Relaxed structures: amorphous Nb62Bi38 oxide

A learned potential made each cell by melting and quenching, and DFT then relaxed it at 0 K.

A cell of the glass, with its volume free (Bi12Nb20O68), relaxed in r2SCAN+rVV10:
100
Lattice="11.7129 0 0 0 11.7129 0 0 0 11.7129" pbc="T T T"
O 3.437 2.397 0.077
O 1.735 4.457 0.112
O 0.058 6.614 0.281
O 8.056 9.4 0.291
O 9.49 5.169 0.374
Nb 1.98 6.661 0.41
Bi 3.735 10.529 0.384
O 1.751 11.367 0.406
O 5.136 4.444 0.718
O 2.32 8.424 0.838
Nb 0.273 0.851 1.115
O 11.123 2.522 1.112
O 10.185 8.6 1.316
Nb 10.137 6.486 1.47
Nb 4.461 2.873 1.562
O 4.307 0.642 1.948
Bi 6.638 0.346 2
O 6.204 9.465 1.996
O 6.191 2.391 2.188
O 2.113 6.079 2.215
O 8.426 6.995 2.183
Nb 8.04 8.877 2.233
O 11.055 0.03 2.401
O 1.653 1.367 2.522
Bi 1.293 4.131 2.739
O 3.383 3.53 2.903
O 10.864 5.675 2.95
O 8.802 10.396 2.862
O 3.861 10.102 3.022
Nb 2.848 0.13 3.355
Bi 2.345 8.322 3.361
O 1.497 10.519 3.653
Nb 5.557 9.559 3.945
O 0.285 7.858 4.034
Bi 10.893 10.291 4.008
O 6.225 11.401 3.974
O 7.261 8.615 4.141
O 4.638 7.782 4.209
O 0.978 5.055 4.753
O 3.546 0.614 4.958
Nb 11.211 6.453 4.972
O 9.595 7.673 4.984
O 10.367 0.308 5.191
O 2.645 8.49 5.549
O 9.766 5.171 5.662
O 5.303 9.79 5.828
O 1.197 1.191 5.974
Nb 4.486 7.528 6.127
Nb 8.147 8.109 6.124
O 0.101 9.88 6.141
O 3.803 5.909 6.243
O 3.18 3.072 6.342
O 6.398 7.353 6.474
O 8.293 9.978 6.484
Bi 6.516 11.54 6.549
Nb 11.091 1.299 6.563
O 0.198 6.703 6.722
Nb 2.928 1.338 6.831
O 9.389 2.181 6.813
O 11.57 3.306 6.824
Bi 1.767 4.633 6.81
Nb 1.674 9.401 6.942
Nb 9.69 4.061 7.141
O 2.402 11.005 7.466
O 4.678 0.828 7.604
O 9.097 7.754 7.673
O 7.831 3.889 7.821
O 3.507 8.188 7.81
Bi 10.102 9.903 8.034
O 11.143 0.272 8.137
O 7.139 1.192 8.47
O 0.748 8.857 8.478
O 6.105 10.576 8.462
O 2.251 1.795 8.61
O 10.214 4.837 8.735
Bi 11.602 6.847 9.065
O 1.224 4.376 9.224
Nb 7.495 2.848 9.34
O 5.276 6.55 9.335
Nb 5.403 0.501 9.502
Nb 3.73 7.56 9.607
Bi 1.429 0.04 9.691
O 3.904 4.02 9.658
O 8.802 10.336 9.806
O 1.913 6.997 10
Bi 6.859 9.335 10.07
O 3.646 0.032 10.163
O 6.887 4.535 10.223
O 5.831 2.151 10.307
O 9.014 2.5 10.319
O 10.667 8.587 10.256
Nb 2.169 3.3 10.401
O 4.317 9.065 10.409
Nb 5.14 4.98 10.62
O 0.875 1.861 10.808
Bi 10.662 3.71 10.971
O 6.09 11.144 10.996
O 3.857 6.411 11.378
Nb 9.932 9.751 11.437
O 10.903 11.338 11.492

A cell of the glass, with its volume free (Bi12Nb20O68), relaxed in r2SCAN+rVV10:
100
Lattice="11.5382 0 0 0 11.5382 0 0 0 11.5382" pbc="T T T"
O 11.378 2.691 0.094
O 9.988 8.608 0.259
O 3.244 6.237 0.358
O 9.888 0.239 0.47
O 0.715 10.086 0.486
O 5.952 4.991 0.906
O 3.028 10.443 1.123
O 7.582 2.949 1.205
Nb 8.023 4.934 1.236
O 4.924 0.904 1.256
Nb 8.227 0.986 1.444
O 0.651 5.712 1.504
Nb 11.399 1.882 1.796
O 0.947 0.472 2.121
Nb 2.519 6.237 2.07
O 7.774 6.55 2.138
O 1.714 8.158 2.073
Bi 5.463 3.021 2.208
O 3.431 4.435 2.236
O 9.629 4.534 2.231
Bi 9.191 8.599 2.207
O 8.191 10.714 2.195
Nb 4.159 11.231 2.458
O 9.677 1.75 2.553
Nb 1.245 9.861 2.56
O 0.555 3.276 2.814
O 10.921 9.778 2.928
O 7.031 1.166 2.981
O 5.461 10.077 3.026
Nb 11.146 5.259 3.123
Bi 5.911 7.672 3.053
O 3.795 7.118 3.201
O 10.478 6.989 3.343
O 2.673 10.749 3.647
O 6.598 4.337 3.722
O 4.262 1.15 3.789
O 1.593 5.561 3.867
Nb 7.387 11.006 4.036
Bi 2.472 3.562 4.129
O 7.535 9.104 4.227
O 1.161 9.006 4.553
O 10.66 4.493 4.838
O 8.782 0.041 4.981
O 11.308 1.4 5.034
O 6.026 6.802 5.019
Bi 10.724 8.512 5.119
Bi 9.328 2.408 5.205
O 6.032 0.052 5.443
O 4.234 4.454 5.389
Nb 6.191 4.913 5.404
Nb 3.859 0.189 5.491
Bi 2.426 7.567 5.574
O 2.38 1.408 5.732
O 3.838 9.963 5.883
O 0.37 6.89 5.956
O 8.007 4.467 6.076
O 1.458 3.748 6.266
Bi 6.167 9.084 6.528
Nb 0.658 1.659 6.624
O 5.839 3.318 6.851
Bi 11.288 4.923 6.875
O 7.975 1.823 7.049
O 10.534 2.739 7.047
O 4.425 0.999 7.146
O 10.697 9.335 7.239
O 8.064 8.348 7.313
O 0.769 11.436 7.3
Nb 6.372 0.884 7.378
O 1.864 8.612 7.372
Bi 3.67 3.632 7.473
O 6.339 5.84 7.492
O 3.344 5.85 7.729
O 6.702 10.733 7.919
Bi 7.469 3.882 8.089
O 4.949 8.283 8.056
Nb 0.948 9.812 8.335
O 1.29 2.373 8.544
Nb 4.926 6.507 8.522
Nb 9.443 8.635 8.475
O 9.677 6.843 8.989
O 6.146 1.78 9.103
O 4.989 4.44 9.297
O 2.442 10.025 9.518
O 11.393 8.783 9.601
O 0.072 4.629 9.687
O 9.084 10.033 9.697
O 0.285 11.299 9.918
Nb 1.148 3.138 10.219
O 5.185 6.61 10.392
O 4.182 0.008 10.452
O 2.701 4.072 10.558
Bi 10.857 6.405 10.747
Nb 5.461 1.212 10.825
Nb 10.562 10.328 10.97
Nb 2.15 11.139 11.004
O 2.017 1.419 11.087
Nb 4.488 4.915 11.116
O 8.912 5.408 11.261
O 7.17 0.59 11.432
O 4.93 2.938 11.419

A cell of the glass, with its volume free (Bi12Nb20O68), relaxed in r2SCAN+rVV10:
100
Lattice="11.558 0 0 0 11.558 0 0 0 11.558" pbc="T T T"
Nb 0.578 10.927 0.015
O 5.105 5.591 0.073
O 10.356 9.875 0.143
O 4.861 1.334 0.206
O 10.776 1.325 0.546
O 10.706 7.425 0.659
Bi 6.524 0.36 0.855
Nb 0.835 2.503 0.917
O 1.706 0.572 0.973
O 2.65 3.012 1.296
Bi 9.052 3.869 1.326
O 6.381 7.177 1.498
O 4.963 3.766 1.74
O 7.488 2.209 1.831
O 11.511 3.945 1.758
Nb 10.636 8.705 1.924
Nb 5.109 5.686 2.089
O 0.365 10.266 2.054
O 3.56 6.55 2.226
O 8.551 5.719 2.358
O 8.838 8.788 2.448
O 5.455 11.193 2.633
O 0.524 1.688 2.928
Nb 3.655 3.041 3.073
Bi 1.266 6.056 3.126
Nb 7.872 7.224 3.147
Nb 1.446 11.47 3.194
O 11.526 7.888 3.323
O 3.012 1.206 3.415
O 9.624 3.125 3.503
O 2.991 10.366 3.642
O 2.007 3.79 3.737
O 6.145 6.329 3.718
O 5.225 2.038 3.886
Bi 7.516 2.092 3.969
Nb 11.439 3.249 4.008
O 4.452 4.614 3.976
Bi 4.411 8.244 4.129
Nb 4.547 0.059 4.238
O 6.798 8.687 4.299
O 11.416 5.139 4.507
O 7.238 4.126 4.564
O 8.969 7.061 4.614
O 0.517 11.229 4.715
O 2.314 7.081 4.751
O 6.592 0.134 5.045
Nb 5.808 4.991 5.439
O 4.86 9.93 5.387
O 11.351 2.496 5.639
Nb 7.123 10.016 5.594
O 8.974 10.005 5.708
O 4.615 6.666 5.828
Bi 10.871 8.64 5.829
O 3.859 0.819 5.933
Bi 9.176 5.363 5.989
O 7.078 6.036 6.38
Nb 2.675 6.447 6.573
Bi 11.186 0.487 6.747
O 5.553 3.615 6.748
O 2.576 4.696 6.833
O 9.956 7.113 7.067
O 0.949 7.206 7.123
O 1.518 1.212 7.343
O 0.329 9.942 7.31
O 6.783 9.795 7.494
Nb 3.407 0.861 7.751
O 7.753 1.039 7.82
O 8.02 3.864 7.899
O 3.519 7.429 8.008
Bi 5.768 7.597 7.974
Nb 6.529 2.551 8.077
O 5.249 1.166 8.234
O 10.267 4.823 8.232
O 10.695 1.984 8.431
Bi 1.192 3.307 8.409
O 3.244 10.746 8.423
Nb 11.282 6.435 8.591
Bi 1.841 9.112 8.759
Nb 7.611 10.979 8.939
O 3.106 2.415 9.03
O 7.028 6.086 9.177
O 8.967 9.596 9.184
O 1.137 5.535 9.268
Nb 8.58 4.833 9.47
O 11.379 8.151 9.524
O 6.299 3.154 9.794
O 9.643 6.495 9.844
O 0.054 0.073 9.931
O 5.519 7.94 10.086
O 8.754 0.533 10.196
Nb 10.262 1.594 10.193
O 6.393 10.83 10.185
O 9.38 3.339 10.452
Nb 9.684 8.449 10.521
O 0.685 2.841 10.63
Bi 4.343 3.184 10.998
O 1.72 9.678 10.984
Nb 6.534 6.75 11.087
O 7.839 5.171 11.3
O 8.058 8.038 11.274

A cell of the glass, with its volume free (Bi12Nb20O68), relaxed in r2SCAN+rVV10:
100
Lattice="11.1827 0 0 0 11.1827 0 0 0 11.1827" pbc="T T T"
Bi 5.747 10.405 0.156
Nb 6.429 5.144 0.442
O 0.331 4.724 0.521
O 8.659 7.416 0.529
O 6.772 3.254 0.553
O 3.449 3.174 0.696
O 10.963 0.439 0.784
O 7.99 0.79 0.831
Nb 10.044 6.046 0.894
O 3.492 7.54 0.951
O 8.753 4.904 1.385
Bi 2.963 5.428 1.628
O 6.527 6.632 1.733
O 9.643 9.412 1.734
O 4.078 9.945 1.707
O 5.408 1.438 1.943
O 2.416 0.979 1.967
Nb 7.473 2.066 2.187
O 6.713 9.375 2.178
Nb 3.711 2.192 2.339
Nb 8.089 8.152 2.292
O 10.495 7.022 2.408
O 1.31 9.198 2.417
O 9.294 2.444 2.527
O 4.91 4.86 2.466
Bi 0.205 1.528 2.59
Nb 3.037 8.529 2.632
O 7.012 3.741 3.217
O 2.755 3.65 3.262
O 2.703 6.804 3.278
Nb 10.694 9.091 3.333
O 0.18 4.093 3.625
Nb 6.2 5.739 3.595
O 7.923 6.667 3.608
Bi 5.44 10.692 3.631
O 7.308 0.985 3.75
O 10.872 10.941 3.774
Bi 9.193 4.428 3.87
O 8.914 8.864 3.981
O 4.087 1.44 4.257
O 3.91 9.116 4.268
O 5.207 6.933 4.581
O 1.513 1.885 4.829
Nb 1.526 3.739 4.81
O 0.122 8.052 4.988
O 8.908 2.716 5.339
O 6.97 5.029 5.34
Bi 9.256 0.579 5.538
O 6.084 9.79 5.644
Bi 6.701 2.747 5.658
O 1.603 5.516 5.847
O 9.89 5.616 5.81
O 3.347 3.592 5.893
Nb 4.926 8.276 6.035
Nb 3.367 1.595 6.053
Nb 0.021 6.752 6.342
O 2.487 11.16 6.511
O 3.174 8.21 6.75
O 7.526 0.943 6.798
O 4.976 1.188 6.785
O 0.834 3.255 6.84
O 6.087 7.299 7.118
O 10.61 0.935 7.161
Bi 7.732 5.724 7.199
Nb 2.578 4.674 7.495
O 7.144 3.676 7.605
O 4.005 5.637 7.623
Nb 6.34 10.811 7.6
O 10.052 7.41 7.707
O 4.647 9.835 7.705
O 1.061 8.642 7.892
Nb 2.613 9.79 7.859
O 2.768 2.413 8.03
O 7.588 9.573 7.998
Nb 0.553 1.923 8.208
O 0.885 5.781 8.171
O 1.424 0.134 8.875
O 10.456 3.426 8.929
O 6.278 0.526 9.276
Nb 0.047 7.827 9.329
Bi 7.267 2.509 9.508
O 5.117 3.017 9.478
O 2.468 4.543 9.545
O 9.445 0.825 9.645
Bi 7.7 8.027 9.621
O 3.065 9.441 9.691
Nb 0.469 4.538 9.81
Nb 3.422 2.637 9.986
O 7.223 5.502 10.034
O 10.261 6.138 10.04
Bi 3.817 7.268 10.008
O 1.208 2.529 10.081
O 10.449 9.305 10.157
O 5.694 8.406 10.342
O 1.402 7.304 10.426
O 3.599 0.859 10.502
O 7.843 9.766 10.805
O 4.699 5.445 11.047
Bi 1.897 10.814 11.031
Nb 9.416 10.92 11.034

A cell of the glass, with its volume free (Bi13Nb19O67), relaxed in r2SCAN+rVV10:
99
Lattice="11.349 0 0 0 11.349 0 0 0 11.349" pbc="T T T"
O 9.705 9.382 0.259
O 9.232 1.286 0.509
O 5.019 8.107 0.471
O 2.988 10.185 0.598
O 4.512 5.196 0.654
Nb 0.877 7.249 0.687
Nb 8.957 5.824 0.896
Bi 3.683 1.174 1.01
Nb 5.973 4.015 1.031
O 2.406 3.132 1.136
O 0.948 5.313 1.134
O 2.755 7.24 1.21
O 7.244 2.462 1.346
O 9.69 4.246 1.376
O 7.194 5.204 1.844
Bi 3.854 8.923 2.102
O 0.307 8.098 2.163
O 5.275 10.675 2.154
O 4.925 3.188 2.307
O 9.107 7.032 2.33
Bi 9.326 2.322 2.394
O 11.294 1.446 2.527
Bi 9.611 9.162 2.548
Bi 2.733 4.826 2.733
O 2.64 0.795 2.772
O 7.377 9.113 3.008
Nb 1.377 1.977 3.577
O 0.852 3.881 3.632
Nb 6.469 10.626 3.58
O 4.684 6.257 3.675
O 8.346 0.053 3.849
O 5.874 1.214 3.997
Bi 7.252 6.076 4.015
O 3.257 3.081 4.149
O 6.559 4.053 4.379
Nb 5.149 2.859 4.455
O 10.295 8.695 4.635
O 2.216 6.151 4.748
Bi 11.25 5.789 4.856
O 0.927 1.188 5.149
O 8.977 5.308 5.226
O 5.767 9.934 5.181
O 9.276 2.276 5.386
Nb 3.996 6.329 5.405
Nb 8.736 0.575 5.652
O 6.085 7.026 5.677
O 4.448 4.694 6.101
O 5.206 2.248 6.3
O 8.212 8.951 6.344
O 3.494 11.334 6.275
Nb 10.496 9.015 6.417
O 11.26 4.392 6.532
O 3.878 7.943 6.501
O 10.092 11.013 6.545
O 7.205 0.578 6.646
Nb 6.476 8.59 6.647
O 0.935 9.581 6.632
O 11.059 7.165 6.689
Bi 8.995 3.978 6.917
Nb 5.152 0.344 6.994
Bi 1.526 0.479 7.067
O 2.477 2.692 7.22
O 2.245 5.54 7.584
O 6.772 4.399 7.81
O 5.666 9.96 7.844
Nb 1.3 4.021 7.883
Bi 4.525 3.465 8.044
Bi 2.35 8.076 7.95
O 6.672 7.501 8.23
O 11.229 2.182 8.323
O 8.93 5.816 8.331
O 9.96 8.894 8.507
O 4.78 1.099 8.579
Bi 10.744 6.671 8.94
O 2.477 10.238 8.887
Nb 6.97 5.817 8.982
O 0.191 4.618 9.413
O 3.938 8.003 9.438
O 8.694 0.381 9.603
O 2.525 3.561 9.636
O 5.152 5.69 9.58
O 8.793 2.798 9.69
Nb 10.364 1.702 9.877
Nb 9.199 9.903 9.958
O 11.142 11.142 9.992
O 7.471 9.258 10.053
Bi 5.42 9.812 10.132
O 2.207 6.075 10.448
Nb 1.618 10.531 10.48
O 6.158 3.216 10.625
O 1.031 8.612 10.692
O 2.125 0.917 10.829
O 7.741 5.817 10.757
Nb 3.949 6.679 10.836
O 6.331 0.379 10.933
Nb 7.528 1.747 10.889
O 0.043 2.678 11.125
Nb 1.413 3.992 11.065
O 10.401 6.645 11.239

A cell of the glass, with its volume free (Bi12Nb20O68), relaxed in r2SCAN+rVV10:
100
Lattice="11.3089 0 0 0 11.3089 0 0 0 11.3089" pbc="T T T"
O 6.493 7.797 0.097
Bi 4.297 7.762 0.315
Nb 7.989 6.207 0.361
O 1.609 7.992 0.737
O 9.124 4.853 0.754
O 11.282 10.92 0.948
O 5.981 11.141 0.933
O 3.065 10.894 1.238
O 8.91 0.062 1.459
Bi 7.469 9.429 1.755
O 0.567 5.521 1.924
O 8.644 7.428 1.889
O 6.553 5.655 1.97
O 3.406 6.88 2.104
O 5.016 8.918 2.32
Nb 4.484 10.832 2.289
O 11.111 8.254 2.41
Nb 1.378 7.128 2.525
O 11.172 1.889 2.616
Bi 10.158 4.13 2.616
Nb 10.576 0.169 2.669
O 4.716 1.366 2.852
Bi 7.124 1.596 2.869
O 9.22 9.546 3.452
O 7.838 3.628 3.571
Nb 9.748 7.641 3.575
O 6.671 10.801 3.58
Nb 7.056 5.323 3.659
O 9.054 5.778 3.728
O 2.194 8.604 3.741
O 0.578 10.861 3.868
O 9.087 0.868 3.975
O 2.457 5.945 4.058
Bi 4.133 7.638 4.05
O 3.755 10.724 4.113
O 2.693 2.325 4.23
O 0.108 6.785 4.321
O 0.094 4.102 4.494
O 5.313 4.834 4.546
O 6.947 7.092 4.599
Nb 4.088 1.268 4.787
O 6.089 1.857 4.795
Bi 0.728 2.02 5.147
Bi 8.167 10.601 5.115
Nb 1.814 9.952 5.224
Nb 1.247 5.357 5.331
O 9.141 8.001 5.537
O 2.331 0.357 5.9
O 0.265 9.472 6.122
O 3.122 8.889 6.16
O 4.379 2.776 6.347
Nb 4.811 4.635 6.349
O 1.689 3.695 6.371
O 5.062 0.305 6.49
O 3.246 5.765 6.505
Nb 7.31 7.54 6.497
O 6.012 8.907 6.567
O 8.047 1.121 6.659
O 5.98 6.089 6.74
Nb 6.315 1.821 6.821
O 6.736 3.754 6.888
O 0.706 6.309 6.887
O 8.458 6.15 7.309
Bi 10.537 8.001 7.347
O 11.008 2.434 7.368
Bi 4.415 9.843 7.73
O 8.365 8.896 7.911
Nb 2.39 6.662 8.184
Nb 1.263 3.095 8.287
O 1.346 8.337 8.33
Nb 7.218 5.138 8.426
O 2.21 1.6 8.596
Bi 9.228 1.928 8.592
O 5.148 4.407 8.621
O 6.288 1.618 8.678
O 6.615 7.145 8.718
O 2.377 4.754 8.796
O 3.857 7.526 8.753
O 8.559 4.023 8.903
O 6.19 10.041 9.46
Nb 7.428 8.615 9.562
O 10.692 0.719 9.804
O 0.42 3.424 9.941
O 1.334 6.634 9.939
O 4.312 0.525 10.141
O 10.734 9.322 10.092
O 2.291 10.034 10.097
O 8.743 6.997 10.205
O 8.139 0.646 10.338
Nb 1.113 8.648 10.299
Nb 6.112 0.767 10.473
Nb 4.968 4.057 10.458
O 6.755 5.115 10.464
Bi 2.28 0.825 10.723
O 3.386 3.104 10.785
O 8.45 9.475 10.994
Nb 9.781 10.932 10.988
Bi 1.773 4.772 11.055
O 5.993 2.524 11.217
O 4.129 5.602 11.161
